Relaxed structures: Fm-3m Al(100) on P4/nmm LaOCl(001)

17 cells of Al(100) on 8 of LaOCl(001), with [053] along [110]; the film is strained by +0.0% and +0.0% in the plane and +0.1% along its normal. The learned potential PET-MAD placed the film on the substrate, for up to three pairs of terminations. DFT then relaxed up to 6 Å on each side of the interface, with the rest of the substrate held and the rest of the film rigid, and the same atoms of each slab alone.

The interface (Al102Cl48La48O48), relaxed in r2SCAN+rVV10:
246
Lattice="8.1982 8.1982 0 -8.1982 8.1982 0 0 0 46.08" pbc="T T F"
Cl -2.051 4.102 6.989
Cl 2.048 4.102 6.989
Cl -6.151 8.201 6.989
Cl -2.051 8.201 6.989
Cl 2.048 8.201 6.989
Cl 6.147 8.201 6.989
Cl -2.051 12.3 6.989
Cl 2.048 12.3 6.989
La 0.003 2.049 8.402
La -4.096 6.148 8.402
La 0.003 6.148 8.402
La 4.102 6.148 8.402
La -4.096 10.247 8.402
La 0.003 10.247 8.402
La 4.102 10.247 8.402
La 0.003 14.346 8.402
O -2.045 2.05 9.614
O -4.094 4.1 9.617
O 0.005 4.1 9.617
O -6.144 6.149 9.614
O -2.045 6.149 9.614
O 2.054 6.149 9.614
O -8.193 8.199 9.617
O -4.094 8.199 9.617
O 0.005 8.199 9.617
O 4.105 8.199 9.617
O -6.144 10.248 9.614
O -2.045 10.248 9.614
O 2.054 10.248 9.614
O -4.094 12.298 9.617
O 0.005 12.298 9.617
O -2.045 14.347 9.614
La -2.047 4.101 10.824
La 2.052 4.101 10.824
La -6.146 8.2 10.824
La -2.047 8.2 10.824
La 2.052 8.2 10.824
La 6.151 8.2 10.824
La -2.047 12.299 10.824
La 2.052 12.299 10.824
Cl 0 2.05 12.177
Cl -4.099 6.149 12.177
Cl 0 6.149 12.177
Cl 4.099 6.149 12.177
Cl -4.099 10.248 12.177
Cl 0 10.248 12.177
Cl 4.099 10.248 12.177
Cl 0 14.347 12.177
Cl -2.05 4.099 13.98
Cl 2.05 4.099 13.98
Cl -6.149 8.198 13.98
Cl -2.05 8.198 13.98
Cl 2.05 8.198 13.98
Cl 6.149 8.198 13.98
Cl -2.05 12.297 13.98
Cl 2.05 12.297 13.98
La 0 2.05 15.311
La -4.099 6.149 15.311
La 0 6.149 15.311
La 4.099 6.149 15.311
La -4.099 10.248 15.311
La 0 10.248 15.311
La 4.099 10.248 15.311
La 0 14.347 15.311
O 0 0 16.523
O -2.05 2.05 16.523
O 2.05 2.05 16.523
O -4.099 4.099 16.523
O 0 4.099 16.523
O 4.099 4.099 16.523
O -6.149 6.149 16.523
O -2.05 6.149 16.523
O 2.05 6.149 16.523
O 6.149 6.149 16.523
O -4.099 8.198 16.523
O 0 8.198 16.523
O 4.099 8.198 16.523
O -2.05 10.248 16.523
O 2.05 10.248 16.523
O 0 12.297 16.523
La -2.05 4.099 17.735
La 2.05 4.099 17.735
La -6.149 8.198 17.735
La -2.05 8.198 17.735
La 2.05 8.198 17.735
La 6.149 8.198 17.735
La -2.05 12.297 17.735
La 2.05 12.297 17.735
Cl 0 2.05 19.066
Cl -4.099 6.149 19.066
Cl 0 6.149 19.066
Cl 4.099 6.149 19.066
Cl -4.099 10.248 19.066
Cl 0 10.248 19.066
Cl 4.099 10.248 19.066
Cl 0 14.347 19.066
Cl -2.05 4.099 20.869
Cl 2.05 4.099 20.869
Cl -6.149 8.198 20.869
Cl -2.05 8.198 20.869
Cl 2.05 8.198 20.869
Cl 6.149 8.198 20.869
Cl -2.05 12.297 20.869
Cl 2.05 12.297 20.869
La 0 2.048 22.197
La -4.103 6.142 22.193
La 0.004 6.143 22.192
La 4.1 6.147 22.193
La -4.102 10.245 22.188
La 0.009 10.243 22.19
La 4.099 10.246 22.199
La 0.004 14.345 22.194
O -2.048 2.047 23.409
O 0.001 4.096 23.408
O -2.05 6.143 23.399
O 2.05 6.145 23.407
O -8.196 8.197 23.408
O -4.102 8.194 23.4
O 0.003 8.192 23.399
O 4.1 8.195 23.406
O -6.148 10.246 23.407
O -2.047 10.242 23.39
O 2.052 10.246 23.411
O -4.099 12.293 23.397
O 0.007 12.292 23.402
O 4.098 12.294 23.411
O -2.046 14.344 23.398
O 2.051 14.343 23.409
La -2.048 4.097 24.616
La 2.056 4.097 24.615
La -6.147 8.196 24.617
La -2.05 8.191 24.597
La 2.05 8.194 24.618
La 6.149 8.191 24.616
La -2.042 12.284 24.595
La 2.052 12.296 24.629
Cl 0.006 2.051 25.976
Cl -4.101 6.146 25.965
Cl -0.008 6.149 25.967
Cl 4.107 6.141 25.961
Cl -0.01 10.224 25.965
Cl 4.104 10.235 25.97
Cl -4.089 10.251 25.959
Cl -0.002 14.336 25.96
Al 0.16 2.397 29.228
Al -4.681 5.279 29.209
Al -0.805 6.275 29.225
Al 4.497 9.623 29.244
Al -0.347 12.526 29.243
Al -2.252 3.852 29.257
Al 1.607 4.798 29.262
Al 5.452 5.783 29.332
Al 3.039 7.229 29.261
Al -3.205 7.706 29.252
Al 6.902 8.185 29.266
Al 0.643 8.67 29.261
Al -5.632 9.135 29.261
Al -1.779 10.131 29.313
Al 2.08 11.086 29.267
Al -4.187 11.565 29.273
Al 1.124 14.932 29.251
Al -1.77 1.914 31.33
Al 2.081 2.876 31.337
Al -0.327 4.326 31.327
Al 3.522 5.289 31.35
Al -2.74 5.77 31.322
Al 1.117 6.735 31.333
Al -5.147 7.21 31.328
Al -1.291 8.176 31.343
Al -7.558 8.665 31.333
Al 2.568 9.144 31.339
Al -3.71 9.627 31.343
Al 0.16 10.597 31.341
Al 4.015 11.558 31.328
Al 1.605 13.003 31.332
Al -0.799 14.452 31.343
Al 4.977 7.71 31.351
Al -2.256 12.044 31.36
Al 0.155 2.393 33.404
Al -2.255 3.84 33.406
Al 1.602 4.804 33.409
Al -4.663 5.287 33.403
Al 5.459 5.772 33.412
Al -0.807 6.247 33.404
Al 3.048 7.214 33.408
Al -3.221 7.696 33.406
Al 6.909 8.179 33.407
Al 0.64 8.662 33.406
Al -5.63 9.142 33.407
Al 4.497 9.632 33.408
Al -1.771 10.106 33.41
Al 2.087 11.074 33.408
Al -4.185 11.553 33.408
Al -0.324 12.521 33.406
Al 1.122 14.931 33.407
Al -1.772 1.911 35.409
Al 2.086 2.875 35.409
Al -0.326 4.322 35.409
Al 3.532 5.286 35.409
Al -2.737 5.769 35.409
Al 1.121 6.733 35.409
Al -5.148 7.215 35.409
Al 4.979 7.697 35.409
Al -1.29 8.18 35.409
Al -7.559 8.662 35.409
Al 2.568 9.144 35.409
Al -3.701 9.627 35.409
Al 0.157 10.591 35.409
Al 4.015 11.556 35.409
Al -2.255 12.038 35.409
Al 1.603 13.002 35.409
Al -0.808 14.449 35.409
Al 0.156 2.393 37.423
Al -2.255 3.84 37.423
Al 1.603 4.804 37.423
Al -4.666 5.286 37.423
Al 5.461 5.768 37.423
Al -0.808 6.251 37.423
Al 3.05 7.215 37.423
Al -3.219 7.697 37.423
Al 6.908 8.18 37.423
Al 0.639 8.662 37.423
Al -5.63 9.144 37.423
Al 4.497 9.627 37.423
Al -1.773 10.109 37.423
Al 2.085 11.073 37.423
Al -4.184 11.556 37.423
Al -0.326 12.52 37.423
Al 1.121 14.931 37.423
Al -1.771 1.909 39.453
Al 2.087 2.873 39.453
Al -0.324 4.32 39.453
Al 3.534 5.285 39.453
Al -2.736 5.767 39.453
Al 1.122 6.731 39.453
Al -5.147 7.214 39.453
Al 4.98 7.696 39.453
Al -1.289 8.178 39.453
Al -7.558 8.66 39.453
Al 2.569 9.143 39.453
Al -3.7 9.625 39.453
Al 0.158 10.589 39.453
Al 4.016 11.554 39.453
Al -2.253 12.036 39.453
Al 1.605 13.001 39.453
Al -0.807 14.447 39.453

The strained slab of Fm-3m Al(100) alone (Al102), relaxed in r2SCAN+rVV10:
102
Lattice="8.1982 8.1982 0 -8.1982 8.1982 0 0 0 24" pbc="T T F"
Al 0.154 2.393 6.874
Al -2.257 3.839 6.874
Al 1.601 4.804 6.874
Al -4.669 5.286 6.874
Al 5.458 5.768 6.874
Al -0.811 6.251 6.874
Al 3.047 7.215 6.874
Al -3.222 7.697 6.874
Al 6.905 8.18 6.874
Al 0.636 8.662 6.874
Al -5.633 9.144 6.874
Al 4.494 9.626 6.874
Al -1.775 10.109 6.874
Al 2.083 11.073 6.874
Al -4.186 11.555 6.874
Al -0.328 12.52 6.874
Al 1.118 14.931 6.874
Al -1.775 1.91 8.951
Al 2.083 2.875 8.951
Al -0.329 4.322 8.951
Al 3.529 5.286 8.951
Al -2.74 5.768 8.951
Al 1.118 6.733 8.951
Al -5.151 7.215 8.951
Al 4.976 7.697 8.951
Al -1.293 8.18 8.951
Al -7.562 8.662 8.951
Al 2.565 9.144 8.951
Al -3.704 9.626 8.951
Al 0.154 10.591 8.951
Al 4.012 11.555 8.951
Al -2.258 12.038 8.951
Al 1.6 13.002 8.951
Al -0.811 14.449 8.951
Al 0.153 2.393 11.014
Al -2.258 3.839 11.014
Al 1.6 4.804 11.014
Al -4.669 5.286 11.014
Al 5.458 5.768 11.014
Al -0.811 6.25 11.014
Al 3.047 7.215 11.014
Al -3.222 7.697 11.014
Al 6.905 8.18 11.014
Al 0.636 8.662 11.014
Al -5.634 9.144 11.014
Al 4.494 9.626 11.014
Al -1.776 10.108 11.014
Al 2.082 11.073 11.014
Al -4.187 11.555 11.014
Al -0.329 12.52 11.014
Al 1.118 14.931 11.014
Al -1.776 1.91 13.009
Al 2.082 2.875 13.009
Al -0.329 4.322 13.009
Al 3.529 5.286 13.009
Al -2.74 5.768 13.009
Al 1.118 6.733 13.009
Al -5.152 7.215 13.009
Al 4.976 7.697 13.009
Al -1.294 8.179 13.009
Al -7.563 8.662 13.009
Al 2.564 9.144 13.009
Al -3.705 9.626 13.009
Al 0.153 10.591 13.009
Al 4.011 11.555 13.009
Al -2.258 12.037 13.009
Al 1.6 13.002 13.009
Al -0.811 14.449 13.009
Al 0.153 2.392 15.023
Al -2.258 3.839 15.023
Al 1.6 4.804 15.023
Al -4.67 5.286 15.023
Al 5.458 5.768 15.023
Al -0.812 6.25 15.023
Al 3.046 7.215 15.023
Al -3.223 7.697 15.023
Al 6.904 8.18 15.023
Al 0.635 8.662 15.023
Al -5.634 9.144 15.023
Al 4.493 9.626 15.023
Al -1.776 10.108 15.023
Al 2.082 11.073 15.023
Al -4.187 11.555 15.023
Al -0.329 12.52 15.023
Al 1.117 14.931 15.023
Al -1.775 1.909 17.053
Al 2.083 2.873 17.053
Al -0.328 4.32 17.053
Al 3.53 5.284 17.053
Al -2.739 5.766 17.053
Al 1.119 6.731 17.053
Al -5.15 7.213 17.053
Al 4.977 7.696 17.053
Al -1.292 8.178 17.053
Al -7.562 8.66 17.053
Al 2.566 9.142 17.053
Al -3.704 9.624 17.053
Al 0.154 10.589 17.053
Al 4.012 11.553 17.053
Al -2.257 12.036 17.053
Al 1.601 13 17.053
Al -0.81 14.447 17.053
